Relaxed surfaces of TiWN2 (P63/mmc)

Miller indices refer to the conventional cell with roughly a = 2.9 Å, c = 10.3 Å. A slab's termination, or an adsorbate's site, needn't be the most stable one. Unless it was free, the lattice is the bulk crystal's, which may come from another functional.

A (10-13) slab (48 N, 24 Ti and 24 W atoms), relaxed in PBEsol:
96
Lattice="5.7585 0 0 1.4396 13.0788 0 0 0 27.0123" pbc="T T F"
Ti 5.758 4.46 7.698
N 5.759 2.472 7.962
N 2.881 8.969 8.097
N 5.758 8.998 8.083
N 2.879 2.383 8.193
Ti 1.446 10.445 8.425
Ti 4.313 10.431 8.411
N 2.867 12.038 8.387
N 5.77 12.042 8.39
W 1.426 7.481 8.451
W 4.333 7.479 8.452
W 2.879 0.448 8.722
W 5.757 0.56 8.667
N 1.42 5.233 8.773
N 4.339 5.229 8.776
Ti 1.468 2.983 9.328
Ti 4.29 2.98 9.329
N 1.405 1.003 10.106
N 4.354 1.004 10.107
W 2.879 5.642 10.212
W 5.759 5.701 10.281
Ti 5.753 8.827 10.319
Ti 2.884 8.851 10.336
N 1.457 7.222 10.431
N 4.3 7.216 10.437
N 4.324 10.422 10.437
N 1.434 10.416 10.453
W 2.864 11.984 10.586
W 5.774 11.985 10.585
N 2.879 3.605 10.853
N 5.759 3.599 10.895
Ti 2.877 1.515 11.544
Ti 5.762 1.508 11.593
N 1.44 12.544 12.035
N 4.319 12.557 12.023
W 1.445 4.218 12.306
W 4.314 4.218 12.304
N 2.878 5.733 12.334
N 5.759 5.74 12.384
N 2.881 8.97 12.52
N 5.756 8.965 12.518
Ti 1.452 7.327 12.569
Ti 4.308 7.326 12.587
W 1.439 10.514 12.633
W 4.319 10.525 12.615
N 1.451 2.212 12.965
N 4.308 2.214 12.963
Ti 1.448 0.122 13.504
Ti 4.31 0.121 13.509
N 2.89 11.108 14.049
N 5.747 11.11 14.047
W 2.879 2.797 14.397
W 5.759 2.808 14.379
Ti 2.89 5.996 14.426
Ti 5.747 5.995 14.443
N 1.442 4.358 14.495
N 4.317 4.352 14.492
N 1.439 7.582 14.629
N 4.32 7.589 14.678
W 2.884 9.104 14.708
W 5.754 9.104 14.707
N 2.879 0.765 14.989
N 5.759 0.778 14.977
Ti 1.436 11.814 15.419
Ti 4.321 11.807 15.468
N 1.439 9.723 16.117
N 4.32 9.717 16.159
W 1.424 1.337 16.427
W 4.334 1.338 16.427
N 2.874 2.9 16.575
N 5.764 2.906 16.559
N 2.898 6.106 16.575
N 5.742 6.1 16.581
Ti 1.446 4.495 16.693
Ti 4.314 4.471 16.677
W 1.44 7.621 16.731
W 4.319 7.68 16.801
N 2.844 12.318 16.905
N 5.793 12.319 16.906
Ti 2.908 10.342 17.683
Ti 5.73 10.339 17.685
N 2.86 8.093 18.237
N 5.778 8.089 18.239
W 1.441 12.762 18.345
W 4.319 12.874 18.291
N 1.428 1.28 18.622
N 4.331 1.284 18.626
Ti 2.885 2.891 18.602
Ti 5.752 2.877 18.587
W 2.865 5.843 18.56
W 5.772 5.841 18.561
N 4.319 10.939 18.819
N 1.44 4.324 18.929
N 4.317 4.353 18.916
N 1.44 10.85 19.05
Ti 1.44 8.862 19.314
